Relaxed surfaces of Zr4NbB8CdTlHg (P31m)

Miller indices refer to the conventional cell with roughly a = 5.5 Å, c = 24.1 Å. A slab's termination, or an adsorbate's site, needn't be the most stable one. Unless it was free, the lattice is the bulk crystal's, which may come from another functional.

A (10-12) slab (72 B, 9 Cd, 9 Hg, 9 Nb, 9 Tl and 36 Zr atoms), relaxed in r2SCAN with the first 52 atoms held:
144
Lattice="5.5088 0 0 0 25.9744 0 0 0 28.045" pbc="T T F"
Zr 1.837 17.991 11.671
Nb 4.613 14.339 11.937
B 0 1.438 11.971
B 3.672 1.446 11.975
Tl 2.754 5.98 12.056
B 0.918 23.533 12.149
B 2.754 23.531 12.148
B 0 19.645 12.323
B 3.673 19.646 12.323
Cd 0 11.487 12.521
B 2.754 15.749 12.494
B 0.92 15.761 12.499
Zr 1.823 3.025 12.598
Zr 4.59 25.181 12.8
Hg 0.921 8.501 13.046
Zr 1.836 21.297 12.976
Zr 4.59 17.407 13.149
Nb 1.825 13.748 13.434
B 0.919 0.862 13.454
B 2.754 0.86 13.453
Cd 0 5.454 13.558
B 0 22.947 13.627
B 3.673 22.949 13.628
B 0.918 19.062 13.803
B 2.754 19.06 13.802
Cd 2.754 10.903 14
B 0 15.182 13.98
B 3.671 15.177 13.976
Zr 4.597 2.446 14.067
Zr 1.836 24.597 14.279
Hg 3.668 7.915 14.529
Zr 4.591 20.713 14.455
Zr 1.837 16.823 14.627
B 0 0.276 14.932
B 3.673 0.278 14.932
Nb 4.58 13.178 14.877
Tl 2.754 4.812 15.014
B 0.918 22.364 15.107
B 2.754 22.364 15.107
B 0 18.476 15.281
B 3.673 18.477 15.282
Tl 0 10.396 15.509
B 0.917 14.591 15.459
B 2.754 14.598 15.459
Zr 1.843 1.853 15.567
Zr 4.591 24.013 15.758
Zr 1.836 20.129 15.934
Hg 0.921 7.329 16.012
Zr 4.591 16.238 16.108
Nb 1.859 12.586 16.374
B 0.917 25.668 16.412
B 2.754 25.66 16.409
Tl 5.374 7.803 7.16
B 1.013 3.199 7.697
B 2.637 3.179 7.693
Hg 4.287 10.599 7.718
Nb 1.868 16.014 7.747
Zr 4.552 4.495 7.829
B 5.37 25.201 7.95
B 3.806 25.201 7.951
Cd 2.989 13.202 8.103
B 5.503 17.344 8.139
B 3.671 17.355 8.139
B 1.055 21.329 8.128
B 2.615 21.328 8.129
Zr 1.829 0.983 8.33
Zr 4.59 23.012 8.512
Zr 1.837 19.098 8.659
Cd 2.697 7.207 8.76
B 0.002 2.606 8.99
B 3.656 2.604 9
Hg 1.558 9.89 8.986
Nb 4.597 15.495 9.076
B 0.936 24.698 9.149
B 2.733 24.697 9.149
B 3.691 20.784 9.318
B 5.49 20.782 9.317
Cd 0.175 12.711 9.358
Zr 1.844 4.268 9.637
B 0.917 16.938 9.617
B 2.764 16.938 9.629
Zr 4.588 0.414 9.864
Zr 1.836 22.487 10.038
Zr 4.594 18.56 10.147
Tl 5.368 6.563 10.26
B 2.743 2.047 10.47
B 0.927 2.05 10.468
Nb 1.839 14.9 10.46
B 3.681 24.104 10.658
B 5.499 24.102 10.657
B 0.928 20.219 10.837
B 2.745 20.218 10.836
Hg 4.221 9.247 10.883
Zr 4.596 3.612 11.076
Tl 2.767 12.005 11.068
B 0.018 16.341 11.058
B 3.669 16.337 11.052
Zr 1.836 25.777 11.298
Zr 4.59 21.871 11.475
B 3.674 21.764 16.574
B 5.507 21.763 16.574
Tl 5.45 4.123 16.813
B 0.918 17.908 16.753
B 2.755 17.908 16.752
B 0.004 14.022 16.921
B 3.673 14.031 16.926
Cd 2.81 9.699 17.042
Zr 4.566 1.173 17.116
Zr 1.836 23.373 17.223
Zr 4.591 19.533 17.407
Hg 3.83 6.759 17.554
Zr 1.835 15.689 17.562
Nb 4.585 12.039 17.949
B 3.673 24.99 17.883
B 5.505 24.992 17.88
B 0.922 21.156 18.049
B 2.75 21.155 18.049
Cd 2.66 3.516 18.213
B 3.675 17.32 18.224
B 5.507 17.319 18.223
B 0.918 13.515 18.374
B 2.756 13.516 18.376
Cd 0.106 9.166 18.511
Zr 1.835 0.554 18.599
Zr 4.59 22.754 18.708
Zr 1.837 18.945 18.902
Zr 4.589 15.109 19.083
Hg 1.272 6.098 19.215
Nb 1.833 11.57 19.231
B 0.946 24.354 19.318
B 2.724 24.359 19.319
B 3.696 20.552 19.494
B 5.485 20.55 19.493
B 0.947 16.738 19.667
B 2.725 16.736 19.668
B 0.006 12.938 19.813
B 3.664 12.936 19.817
Tl 5.178 2.703 19.957
Zr 4.599 25.707 20
Zr 1.836 22.106 20.094
Tl 2.906 8.706 20.181
Zr 4.591 18.299 20.27
Zr 1.837 14.454 20.449
Hg 4.149 5.525 20.503

A (10-12) slab (120 B, 15 Cd, 15 Hg, 15 Nb, 15 Tl and 60 Zr atoms), relaxed in r2SCAN with the first 52 atoms held:
240
Lattice="5.5088 0 0 0 25.9744 0 0 0 36.9195" pbc="T T F"
Zr 4.591 16.238 16.108
Nb 1.859 12.586 16.374
B 0.917 25.668 16.412
B 2.754 25.66 16.409
Tl 0 4.228 16.493
B 0 21.779 16.586
B 3.673 21.78 16.586
B 0.918 17.893 16.76
B 2.754 17.892 16.76
B 0 13.997 16.931
B 3.675 14.008 16.936
Zr 4.577 1.273 17.036
Cd 2.754 9.734 16.958
Zr 1.836 23.428 17.237
Zr 4.591 19.545 17.413
Hg 3.675 6.748 17.484
Zr 1.835 15.654 17.586
Nb 4.58 11.995 17.871
B 0 25.082 17.89
B 3.673 25.084 17.892
Cd 2.754 3.702 17.995
B 0.918 21.196 18.065
B 2.754 21.195 18.065
B 0 17.308 18.239
B 3.672 17.309 18.24
Cd 0 9.15 18.437
B 0.917 13.425 18.413
B 2.754 13.43 18.417
Zr 1.843 0.693 18.504
Zr 4.59 22.844 18.716
Zr 1.836 18.961 18.892
Hg 0.913 6.162 18.967
Zr 4.591 15.07 19.064
Nb 1.825 11.425 19.315
B 0.919 24.5 19.369
B 2.754 24.497 19.369
Tl 0 3.059 19.451
B 0 20.611 19.544
B 3.672 20.612 19.544
B 0.918 16.725 19.719
B 2.754 16.724 19.718
Tl 2.754 8.644 19.947
B 0 12.846 19.896
B 3.671 12.839 19.896
Zr 4.597 0.1 20.004
Zr 1.837 22.26 20.195
Hg 3.675 5.577 20.45
Zr 4.591 18.377 20.371
Zr 1.837 14.485 20.545
Nb 4.613 10.834 20.812
B 0 23.907 20.846
B 3.672 23.916 20.849
Tl 5.123 7.721 6.931
Hg 3.763 10.572 7.166
B 0.993 3.142 7.658
B 2.618 3.127 7.655
Zr 4.534 4.418 7.733
Nb 1.872 15.975 7.794
B 3.798 25.172 7.957
B 5.362 25.173 7.957
Cd 2.994 13.169 8.101
B 1.055 21.284 8.144
B 2.614 21.284 8.145
B 3.675 17.309 8.186
B 5.505 17.297 8.185
Zr 1.816 0.943 8.321
Cd 2.433 7.199 8.494
Hg 1.069 10.014 8.503
Zr 4.584 22.986 8.526
Zr 1.839 19.051 8.69
B 3.639 2.584 8.982
B 5.494 2.583 8.973
Nb 4.596 15.444 9.12
B 0.928 24.672 9.158
B 2.726 24.671 9.157
B 3.691 20.747 9.333
B 5.488 20.746 9.332
Cd 0.204 12.659 9.394
Zr 1.821 4.244 9.576
B 0.92 16.891 9.666
B 2.768 16.892 9.677
Zr 4.575 0.399 9.865
Tl 5.174 6.505 10.044
Zr 1.832 22.459 10.049
Zr 4.597 18.52 10.181
Hg 3.807 9.263 10.296
B 0.911 2.05 10.456
B 2.726 2.044 10.456
Nb 1.847 14.85 10.512
B 3.674 24.088 10.665
B 5.493 24.087 10.664
B 0.929 20.188 10.853
B 2.745 20.187 10.852
Zr 4.572 3.619 11.045
Tl 2.887 11.992 11.034
B 0.026 16.29 11.105
B 3.674 16.288 11.1
Zr 1.827 25.771 11.301
Zr 4.588 21.849 11.487
Zr 1.843 17.956 11.72
Tl 2.588 6.131 11.905
Hg 1.01 8.798 11.934
B 3.657 1.473 11.963
B 5.498 1.464 11.959
Nb 4.62 14.263 11.98
B 2.753 23.519 12.15
B 0.91 23.52 12.15
B 0.001 19.617 12.327
B 3.677 19.617 12.326
Cd 0.083 11.458 12.491
Zr 1.808 3.051 12.593
B 0.928 15.716 12.556
B 2.772 15.709 12.557
Zr 4.584 25.186 12.812
Zr 1.835 21.278 12.991
Zr 4.597 17.383 13.185
B 0.91 0.881 13.442
B 2.745 0.879 13.44
Cd 5.443 5.508 13.416
Nb 1.85 13.688 13.449
B 3.671 22.943 13.626
B 5.505 22.942 13.626
Hg 3.905 8.149 13.815
B 0.919 19.049 13.817
B 2.758 19.048 13.817
Cd 2.774 10.867 14.003
B 0.016 15.146 14.01
B 3.678 15.148 14.007
Zr 4.586 2.482 14.056
Zr 1.832 24.608 14.269
Zr 4.591 20.706 14.452
Zr 1.842 16.81 14.652
B 3.671 0.292 14.927
B 5.503 0.29 14.926
Nb 4.595 13.143 14.891
Tl 2.745 4.925 14.97
B 0.918 22.364 15.107
B 2.752 22.363 15.107
B 0.003 18.472 15.291
B 3.674 18.473 15.29
Hg 1.109 7.485 15.452
Tl 0.008 10.336 15.508
B 0.923 14.576 15.468
B 2.764 14.58 15.471
Zr 1.839 1.873 15.556
Zr 4.59 24.021 15.756
Zr 1.837 20.129 15.939
Tl 2.781 2.445 21.035
B 0.916 20.031 21.017
B 2.754 20.029 21.016
B 0 16.141 21.179
B 3.67 16.142 21.18
Cd 5.498 7.929 21.422
B 2.753 12.245 21.356
B 0.918 12.258 21.36
Zr 1.829 25.483 21.504
Zr 4.588 21.68 21.681
Zr 1.834 17.793 21.827
Zr 4.587 13.905 21.997
Hg 1.425 4.815 22.314
Nb 1.817 10.24 22.28
B 0.918 23.326 22.358
B 2.751 23.324 22.358
Cd 0.017 1.851 22.489
B 3.668 19.441 22.483
B 5.507 19.439 22.483
B 0.913 15.561 22.644
B 2.753 15.56 22.644
B 3.665 11.67 22.825
B 5.505 11.678 22.83
Cd 2.759 7.39 22.914
Zr 4.597 24.898 23.006
Zr 1.832 21.082 23.156
Zr 4.587 17.205 23.295
Zr 1.832 13.329 23.463
Nb 4.58 9.661 23.75
B 3.667 22.724 23.845
B 5.501 22.72 23.844
B 0.911 18.84 23.944
B 2.751 18.838 23.943
Hg 4.544 4.052 23.992
Tl 2.69 1.224 24.138
B 3.665 14.978 24.106
B 5.507 14.978 24.105
B 0.913 11.109 24.293
B 2.745 11.113 24.29
Tl 0.009 6.84 24.462
Zr 1.827 24.279 24.515
Zr 4.584 20.466 24.611
Zr 1.831 16.616 24.749
Zr 4.585 12.755 24.923
Nb 1.838 9.113 25.249
B 0.912 22.095 25.324
B 2.74 22.087 25.318
B 3.667 18.233 25.414
B 5.503 18.232 25.413
B 0.912 14.408 25.581
B 2.75 14.407 25.581
Hg 2.041 3.608 25.681
B 3.662 10.56 25.773
B 5.506 10.554 25.77
Tl 5.473 0.538 25.852
Cd 2.776 6.313 25.937
Zr 4.56 23.577 26.041
Zr 1.829 19.82 26.082
Zr 4.584 16.014 26.235
Zr 1.829 12.206 26.396
Nb 4.574 8.596 26.814
B 3.666 21.415 26.77
B 5.496 21.412 26.764
B 0.916 17.616 26.887
B 2.744 17.615 26.887
B 3.67 13.823 27.055
B 5.499 13.822 27.053
Hg 4.984 3.107 27.226
B 0.909 10.053 27.234
B 2.748 10.057 27.235
Cd 2.731 25.814 27.298
Zr 1.827 22.921 27.503
Cd 5.391 5.877 27.618
Zr 4.582 19.191 27.561
Zr 1.83 15.428 27.731
Zr 4.582 11.636 27.924
Nb 1.831 8.125 28.124
B 0.937 20.76 28.195
B 2.717 20.761 28.195
B 3.689 17.006 28.328
B 5.478 17.004 28.326
B 0.941 13.247 28.501
B 2.717 13.244 28.501
Hg 2.365 2.268 28.735
B 3.658 9.491 28.684
B 5.507 9.494 28.678
Tl 5.424 24.994 28.846
Zr 1.829 18.537 28.949
Zr 4.593 22.097 28.899
Tl 2.605 5.251 29.034
Zr 4.585 14.788 29.108
Zr 1.829 10.996 29.305
Hg 5.148 1.764 30.068

A (2-1-14) slab (120 B, 15 Cd, 15 Hg, 15 Nb, 15 Tl and 60 Zr atoms), relaxed in r2SCAN with the first 90 atoms held:
240
Lattice="9.5416 0 0 0 26.5522 0 0 0 27.4314" pbc="T T F"
B 1.59 3.698 11.48
B 4.771 3.693 11.477
B 7.951 3.698 11.48
B 1.59 22.266 11.875
B 4.771 22.266 11.874
B 7.951 22.266 11.875
Zr 0 20.267 11.971
Zr 3.181 20.266 11.972
Zr 6.36 20.266 11.972
B 1.59 18.281 12.075
B 4.771 18.264 12.068
B 7.951 18.281 12.075
B 0 3.32 12.315
B 3.18 3.319 12.316
B 6.362 3.319 12.316
Zr 1.591 1.319 12.412
Zr 4.771 1.319 12.413
Zr 7.951 1.319 12.412
B 0 25.877 12.512
B 3.181 25.877 12.512
B 6.361 25.877 12.512
Hg 1.594 10.789 12.698
Hg 4.771 10.792 12.691
Hg 7.947 10.789 12.698
Cd 3.181 13.523 12.933
Cd 6.361 13.523 12.933
B 0 17.893 12.91
B 3.182 17.894 12.907
B 6.359 17.894 12.907
Tl 0 13.599 12.967
Nb 1.61 16.127 13.099
Nb 4.771 16.113 13.129
Nb 7.932 16.127 13.099
Tl 1.59 7.564 13.243
Tl 7.951 7.564 13.243
Cd 4.771 7.622 13.269
B 1.59 25.497 13.348
B 4.771 25.497 13.348
B 7.951 25.497 13.348
Zr 0 23.501 13.447
Zr 3.181 23.501 13.447
Zr 6.361 23.501 13.447
B 1.59 21.503 13.545
B 4.771 21.503 13.545
B 7.951 21.503 13.545
Zr 4.771 4.489 13.844
Zr 1.579 4.481 13.862
Zr 7.963 4.481 13.862
B 0 2.55 13.983
B 3.181 2.555 13.986
B 6.361 2.555 13.986
B 0 21.123 14.38
B 3.18 21.123 14.381
B 6.361 21.123 14.381
Zr 1.589 19.123 14.478
Zr 4.771 19.124 14.477
Zr 7.952 19.123 14.478
B 0 17.121 14.574
B 3.181 17.138 14.581
B 6.361 17.138 14.581
B 1.591 2.176 14.822
B 4.771 2.177 14.821
B 7.951 2.176 14.822
Zr 0 0.176 14.919
Zr 3.18 0.176 14.919
Zr 6.361 0.176 14.919
B 1.59 24.734 15.018
B 4.771 24.734 15.018
B 7.951 24.734 15.018
Hg 0 9.649 15.197
Hg 3.176 9.646 15.204
Hg 6.365 9.646 15.204
Cd 1.59 12.38 15.439
Cd 7.951 12.38 15.439
B 1.588 16.751 15.413
B 4.771 16.75 15.416
B 7.953 16.751 15.413
Tl 4.771 12.456 15.473
Nb 0 14.97 15.635
Nb 3.161 14.984 15.605
Nb 6.38 14.984 15.605
Tl 3.181 6.422 15.749
Tl 6.361 6.422 15.749
Cd 0 6.479 15.775
B 0 24.354 15.854
B 3.18 24.354 15.854
B 6.361 24.354 15.854
Zr 1.59 22.358 15.953
Zr 4.771 22.358 15.953
Zr 7.951 22.358 15.953
Hg 4.771 13.025 7.358
Hg 1.621 13.158 7.373
Hg 7.921 13.158 7.373
Tl 1.655 9.926 7.539
Tl 7.887 9.926 7.539
Tl 0 15.962 7.571
Cd 3.224 15.9 7.668
Cd 6.318 15.9 7.668
B 0 1.383 7.795
B 3.18 1.38 7.794
B 6.361 1.38 7.794
Cd 4.771 10.009 8.01
B 0 19.953 8.053
B 3.184 19.958 8.06
B 6.358 19.958 8.06
B 1.59 1.181 8.237
B 4.771 1.18 8.233
B 7.951 1.181 8.237
Nb 1.601 18.432 8.208
Nb 4.771 18.423 8.219
Nb 7.941 18.432 8.208
Zr 0 25.623 8.434
Zr 3.18 25.623 8.435
Zr 6.361 25.623 8.435
Zr 1.585 6.589 8.684
Zr 4.771 6.622 8.715
Zr 7.957 6.589 8.684
B 1.59 23.843 8.701
B 4.771 23.844 8.701
B 7.951 23.843 8.701
B 0 4.927 9.102
B 3.185 4.945 9.112
B 6.357 4.945 9.112
Zr 1.589 21.359 9.355
Zr 4.771 21.361 9.355
Zr 7.952 21.359 9.355
B 0 23.389 9.353
B 3.18 23.389 9.353
B 6.361 23.389 9.353
B 0 19.386 9.667
B 3.183 19.393 9.675
B 6.358 19.393 9.675
B 1.593 4.501 9.813
B 4.771 4.504 9.81
B 7.948 4.501 9.813
Zr 0 2.501 9.887
Zr 3.181 2.503 9.883
Zr 6.361 2.503 9.883
B 1.59 0.439 9.974
B 4.771 0.439 9.973
B 7.951 0.439 9.974
Hg 0 11.831 9.989
Hg 3.112 11.927 10.035
Hg 6.43 11.927 10.035
Cd 0 8.791 10.335
Cd 1.555 14.683 10.313
Tl 4.771 14.683 10.338
Cd 7.987 14.683 10.313
Tl 3.118 8.723 10.478
Tl 6.424 8.723 10.478
B 1.59 19.026 10.461
B 4.771 19.024 10.465
B 7.951 19.026 10.461
Nb 0 17.233 10.614
Nb 3.167 17.236 10.608
Nb 6.374 17.236 10.608
B 0 0.067 10.806
B 3.18 0.068 10.806
B 6.361 0.068 10.806
B 0 22.623 11.027
B 3.18 22.624 11.027
B 6.361 22.624 11.027
Zr 1.59 24.635 10.988
Zr 4.771 24.635 10.987
Zr 7.951 24.635 10.988
Zr 0 5.688 11.357
Zr 3.193 5.672 11.385
Zr 6.349 5.672 11.385
B 0 20.377 16.075
B 3.181 20.377 16.076
B 6.361 20.377 16.076
Zr 0 3.324 16.41
Zr 3.183 3.311 16.423
Zr 6.359 3.311 16.423
B 1.59 1.394 16.505
B 4.771 1.388 16.503
B 7.952 1.394 16.505
Zr 0 18.001 16.942
Zr 3.182 18.001 16.943
Zr 6.36 18.001 16.943
B 1.59 19.988 16.892
B 4.771 19.987 16.892
B 7.951 19.988 16.892
B 4.771 16.034 17.049
B 1.59 16.044 17.057
B 7.952 16.044 17.057
B 0 0.995 17.32
B 3.179 0.992 17.322
B 6.362 0.992 17.322
Zr 1.59 25.542 17.381
Zr 4.771 25.539 17.381
Zr 7.952 25.542 17.381
B 0 23.576 17.542
B 3.18 23.576 17.542
B 6.361 23.576 17.542
B 3.182 15.696 17.847
B 6.359 15.696 17.847
B 0 15.694 17.851
Cd 3.219 11.258 18.038
Cd 6.322 11.258 18.038
Tl 0 11.243 18.118
Hg 1.619 8.374 18.217
Hg 7.922 8.374 18.217
Nb 1.6 13.946 18.177
Nb 4.771 13.945 18.186
Nb 7.942 13.946 18.177
Cd 4.771 5.261 18.349
Hg 4.771 8.31 18.285
B 1.59 23.197 18.345
B 4.771 23.196 18.344
B 7.952 23.197 18.345
Zr 0 21.171 18.449
Zr 3.181 21.171 18.449
Zr 6.361 21.171 18.449
Tl 1.622 5.301 18.564
Tl 7.92 5.301 18.564
B 1.59 19.191 18.627
B 4.771 19.191 18.626
B 7.951 19.191 18.627
Zr 1.587 2.075 18.862
Zr 4.771 2.07 18.853
Zr 7.955 2.075 18.862
B 0 0.191 19.06
B 3.181 0.19 19.063
B 6.361 0.19 19.063
B 0 18.762 19.258
B 3.181 18.763 19.258
B 6.361 18.763 19.258
B 0 14.944 19.387
B 3.18 14.95 19.392
B 6.362 14.95 19.392
Zr 1.589 16.804 19.482
Zr 4.771 16.802 19.481
Zr 7.953 16.804 19.482
B 1.591 26.301 19.701
B 4.771 26.3 19.701
B 7.951 26.301 19.701
Zr 0 24.458 19.852
Zr 3.18 24.457 19.852
Zr 6.361 24.457 19.852

A (11-24) slab (120 B, 15 Cd, 15 Hg, 15 Nb, 15 Tl and 60 Zr atoms), relaxed in r2SCAN with the first 87 atoms held:
240
Lattice="9.5416 0 0 0 26.5522 0 0 0 27.4322" pbc="T T F"
Zr 1.589 25.219 11.482
Zr 4.771 25.218 11.481
Zr 7.952 25.219 11.482
B 0 0.665 11.579
B 3.181 0.665 11.579
B 6.361 0.665 11.579
Hg 1.594 16.125 11.595
Hg 4.771 16.122 11.588
Hg 7.947 16.125 11.595
Cd 0 13.336 11.855
Tl 3.181 13.279 11.881
Tl 6.361 13.279 11.881
B 0 8.653 11.972
B 3.18 8.653 11.973
B 6.362 8.653 11.973
Zr 1.579 10.582 12.109
Zr 4.771 10.574 12.091
Zr 7.963 10.582 12.109
Cd 1.59 19.237 12.191
Cd 7.951 19.237 12.191
Tl 4.771 19.313 12.156
B 1.59 1.048 12.414
B 4.771 1.047 12.414
B 7.951 1.048 12.414
Zr 0 3.044 12.512
Zr 3.181 3.044 12.512
Zr 6.361 3.044 12.512
B 1.59 5.039 12.612
B 4.771 5.04 12.611
B 7.951 5.039 12.612
Nb 1.61 22.213 12.84
Nb 7.932 22.213 12.84
Nb 4.771 22.227 12.87
B 3.181 23.995 13.049
B 6.361 23.995 13.049
B 0 23.978 13.056
B 0 5.421 13.446
B 3.18 5.422 13.446
B 6.361 5.422 13.446
Zr 1.591 7.415 13.546
Zr 4.771 7.415 13.547
Zr 7.951 7.415 13.546
B 0 9.407 13.647
B 3.181 9.413 13.644
B 6.361 9.413 13.644
B 1.588 24.37 13.885
B 4.771 24.371 13.889
B 7.953 24.37 13.885
Zr 0 26.361 13.987
Zr 3.181 26.362 13.988
Zr 6.36 26.362 13.988
B 1.59 1.808 14.085
B 4.771 1.808 14.085
B 7.951 1.808 14.085
Hg 0 17.265 14.094
Hg 3.176 17.268 14.101
Hg 6.365 17.268 14.101
Tl 1.59 14.422 14.387
Tl 7.951 14.422 14.387
Cd 4.771 14.479 14.361
B 1.591 9.796 14.479
B 4.771 9.796 14.478
B 7.951 9.796 14.479
Zr 0 11.717 14.597
Zr 3.192 11.725 14.615
Zr 6.35 11.725 14.615
Cd 3.181 20.38 14.697
Cd 6.361 20.38 14.697
Tl 0 20.456 14.662
B 0 2.19 14.92
B 3.18 2.191 14.92
B 6.361 2.191 14.92
Zr 1.59 4.187 15.018
Zr 4.771 4.187 15.018
Zr 7.951 4.187 15.018
B 0 6.183 15.117
B 3.181 6.182 15.118
B 6.361 6.182 15.118
Nb 3.161 23.356 15.346
Nb 6.38 23.356 15.346
Nb 0 23.37 15.376
B 1.59 25.138 15.555
B 4.771 25.121 15.562
B 7.951 25.138 15.555
B 1.59 6.564 15.952
B 4.771 6.564 15.952
B 7.951 6.564 15.952
Zr 0 0.83 7.577
Zr 3.181 0.832 7.577
Zr 6.36 0.832 7.577
B 1.59 2.637 7.743
B 4.771 2.639 7.743
B 7.951 2.637 7.743
Nb 4.771 20.011 8.191
B 3.179 21.648 8.178
B 6.362 21.648 8.178
B 0 21.665 8.182
Nb 1.551 19.966 8.259
Nb 7.991 19.966 8.259
B 0 3.102 8.384
B 3.18 3.103 8.384
B 6.361 3.103 8.384
Zr 4.771 5.094 8.549
Zr 1.59 5.09 8.552
Zr 7.952 5.09 8.552
Tl 0 17.448 8.749
B 0 6.984 8.763
B 3.179 6.991 8.765
B 6.362 6.991 8.765
Hg 3.221 14.867 8.839
Hg 6.32 14.867 8.839
B 1.591 22.152 8.782
B 4.771 22.165 8.759
B 7.951 22.152 8.782
Hg 0 14.577 8.909
Zr 0 24.062 9.005
Zr 3.182 24.061 9.011
Zr 6.359 24.061 9.011
Tl 1.625 11.983 9.06
Tl 7.916 11.983 9.06
B 1.59 26.097 9.091
B 4.771 26.098 9.09
B 7.951 26.097 9.091
Cd 4.771 12.048 9.155
B 1.591 7.445 9.396
B 4.771 7.443 9.405
B 7.951 7.445 9.396
Zr 0 9.3 9.567
Zr 3.184 9.317 9.577
Zr 6.358 9.317 9.577
Cd 3.166 17.827 9.597
Cd 6.376 17.827 9.597
B 0 26.474 9.889
B 3.181 26.473 9.889
B 6.361 26.473 9.889
Zr 1.59 1.889 10.056
Zr 4.771 1.888 10.057
Zr 7.952 1.889 10.056
B 0 3.902 10.096
B 3.181 3.904 10.095
B 6.361 3.904 10.095
Nb 3.166 21.048 10.412
Nb 6.376 21.048 10.412
Nb 0 21.06 10.42
B 1.593 22.871 10.565
B 4.771 22.862 10.575
B 7.948 22.871 10.565
B 1.59 4.284 10.924
B 4.771 4.284 10.923
B 7.951 4.284 10.924
Zr 0 6.25 11.084
Zr 3.18 6.251 11.083
Zr 6.361 6.251 11.083
B 4.771 8.248 11.147
B 1.59 8.254 11.146
B 7.951 8.254 11.146
B 0 23.255 11.372
B 3.184 23.257 11.369
B 6.357 23.257 11.369
Zr 0 8.571 16
Zr 3.18 8.571 15.999
Zr 6.361 8.571 15.999
B 1.59 10.558 16.175
B 4.771 10.553 16.178
B 7.952 10.558 16.175
Zr 1.59 0.948 16.444
Zr 4.771 0.948 16.442
Zr 7.952 0.948 16.444
B 0 25.49 16.375
B 3.182 25.485 16.369
B 6.359 25.485 16.369
B 0 2.937 16.619
B 3.18 2.936 16.619
B 6.361 2.936 16.619
B 0 10.945 17.003
B 3.181 10.945 17.005
B 6.361 10.945 17.005
Zr 1.576 12.909 17.114
Zr 4.771 12.914 17.099
Zr 7.965 12.909 17.114
Tl 3.148 15.633 17.131
Tl 6.393 15.633 17.131
Hg 1.603 18.472 17.112
Hg 7.938 18.472 17.112
Cd 1.597 21.416 17.101
Tl 4.771 21.405 17.069
Cd 7.944 21.416 17.101
Cd 0 15.69 17.219
B 1.59 3.305 17.454
B 4.771 3.306 17.453
B 7.952 3.305 17.454
Hg 4.771 18.448 17.47
Zr 0 5.38 17.562
Zr 3.181 5.379 17.563
Zr 6.361 5.379 17.563
B 1.59 7.386 17.644
B 4.771 7.386 17.645
B 7.951 7.386 17.644
Nb 1.603 24.48 17.836
Nb 4.771 24.482 17.849
Nb 7.939 24.48 17.836
B 0 26.195 18.128
B 3.182 26.192 18.145
B 6.36 26.192 18.145
B 0 7.831 18.317
B 3.181 7.831 18.318
B 6.361 7.831 18.318
Zr 1.589 9.678 18.55
Zr 4.771 9.676 18.55
Zr 7.952 9.678 18.55
B 1.591 0.069 18.744
B 4.771 0.074 18.742
B 7.951 0.069 18.744
B 0 11.689 18.684
B 3.18 11.697 18.677
B 6.361 11.697 18.677
Zr 0 1.946 18.974
Zr 3.179 1.95 18.972
Zr 6.362 1.95 18.972
B 1.59 4.034 19.198
B 4.771 4.033 19.199
B 7.952 4.034 19.198
B 1.586 12.153 19.361
B 4.771 12.151 19.355
B 7.956 12.153 19.361
Tl 0 22.51 19.538
Cd 3.211 22.519 19.505
Cd 6.33 22.519 19.505
B 0 4.223 19.641
B 3.18 4.222 19.641
B 6.361 4.222 19.641
Zr 0 13.833 19.763
Zr 3.184 13.777 19.84
Zr 6.357 13.777 19.84
Cd 4.771 16.565 19.924
Hg 0 19.52 19.888
Tl 1.626 16.651 20.072
Tl 7.916 16.651 20.072
Hg 3.159 19.67 20.162
Hg 6.383 19.67 20.162
